Relaxed point defects in ThBi (Fm-3m)

Each is one defect in a periodic cell, named by the atoms that it adds and removes. Nearby atoms may have rearranged, and its site needn't be the most stable one. Unless it was free, the lattice is the bulk crystal's, which may come from another functional.

One Th vacancy (Bi27Th26), relaxed in r2SCAN+rVV10:
53
Lattice="-9.694 0 9.694 9.694 -9.694 0 0 9.694 9.694" pbc="T T T"
Th 6.486 -6.486 0
Th 3.208 -3.208 0
Bi 0 0 3.109
Bi 6.46 -6.46 3.234
Th 0 -3.208 3.208
Bi 3.234 -3.234 3.234
Th -3.208 0 3.208
Th 3.208 0 3.208
Th 0 3.208 3.208
Th 0 -6.486 6.486
Bi 3.234 -6.46 6.46
Th -3.224 -3.224 6.47
Bi 0 -3.24 6.454
Th 3.224 -3.224 6.47
Bi 6.46 -3.234 6.46
Th -6.486 0 6.486
Bi -3.24 0 6.454
Th 0 0 6.455
Bi 3.24 0 6.454
Th 6.486 0 6.486
Th -3.224 3.224 6.47
Bi 0 3.24 6.454
Th 3.224 3.224 6.47
Th 0 6.486 6.486
Bi 0 -6.585 9.694
Bi -3.24 -3.24 9.694
Th 0 -3.239 9.694
Bi 3.24 -3.24 9.694
Bi -6.585 0 9.694
Th -3.239 0 9.694
Bi 0 0 9.694
Th 3.239 0 9.694
Bi 6.585 0 9.694
Th -6.486 3.208 9.694
Bi -3.24 3.24 9.694
Th 0 3.239 9.694
Bi 3.24 3.24 9.694
Th -3.208 6.486 9.694
Bi 0 6.585 9.694
Th -3.224 -3.224 12.918
Bi 0 -3.24 12.934
Th 3.224 -3.224 12.918
Bi -3.24 0 12.934
Th 0 0 12.933
Bi 3.24 0 12.934
Bi -6.46 3.234 12.928
Th -3.224 3.224 12.918
Bi 0 3.24 12.934
Th 3.224 3.224 12.918
Bi -3.234 6.46 12.928
Bi -3.234 3.234 16.154
Bi -6.46 6.46 16.154
Bi 0 0 16.279

One Bi vacancy (Bi26Th27), relaxed in r2SCAN+rVV10:
53
Lattice="-9.694 0 9.694 9.694 -9.694 0 0 9.694 9.694" pbc="T T T"
Th 6.389 -6.463 0.074
Th 3.231 -3.305 0.074
Th 6.389 -9.62 3.231
Th 3.231 -6.463 3.231
Bi 6.667 -6.463 3.231
Th 0.074 -3.305 3.231
Th 6.389 -3.305 3.231
Bi 3.231 -3.027 3.231
Bi -0.04 -0.04 3.231
Th 3.231 -9.62 6.389
Th 0.074 -6.463 6.389
Th 6.389 -6.463 6.389
Th 3.231 -3.305 6.389
Th 0.053 0.053 6.41
Bi -0.027 -3.204 6.49
Bi 6.49 -3.204 6.49
Bi -3.204 -0.027 6.49
Bi 3.231 -0.04 6.503
Bi -0.04 3.231 6.503
Bi 3.231 -6.463 6.667
Bi 3.231 3.231 9.49
Bi -0.04 -6.463 9.654
Th 0.053 -3.284 9.747
Bi -3.204 -3.204 9.667
Bi 3.231 -3.191 9.654
Bi -6.463 -0.04 9.654
Bi -0.027 -0.027 9.667
Bi 6.49 -0.027 9.667
Th -9.641 0.053 9.747
Th -3.284 0.053 9.747
Bi -3.191 3.231 9.654
Th -3.284 6.41 9.747
Bi -0.027 6.49 9.667
Th 3.231 0.074 9.768
Th 0.074 3.231 9.768
Th -6.463 3.231 10.206
Bi -0.04 -3.191 12.925
Bi 3.231 -0.204 12.925
Bi -3.191 -0.04 12.925
Th 0.074 0.074 12.925
Th -6.463 0.512 12.925
Th -9.182 3.231 12.925
Th -3.743 3.231 12.925
Bi -0.204 3.231 12.925
Th -6.463 5.951 12.925
Bi -3.191 6.503 12.925
Th -6.463 3.231 15.645
Th -3.284 0.053 16.104
Th -9.641 6.41 16.104
Th -3.284 6.41 16.104
Bi -0.027 -0.027 16.184
Bi -3.191 3.231 16.197
Bi -6.463 6.503 16.197
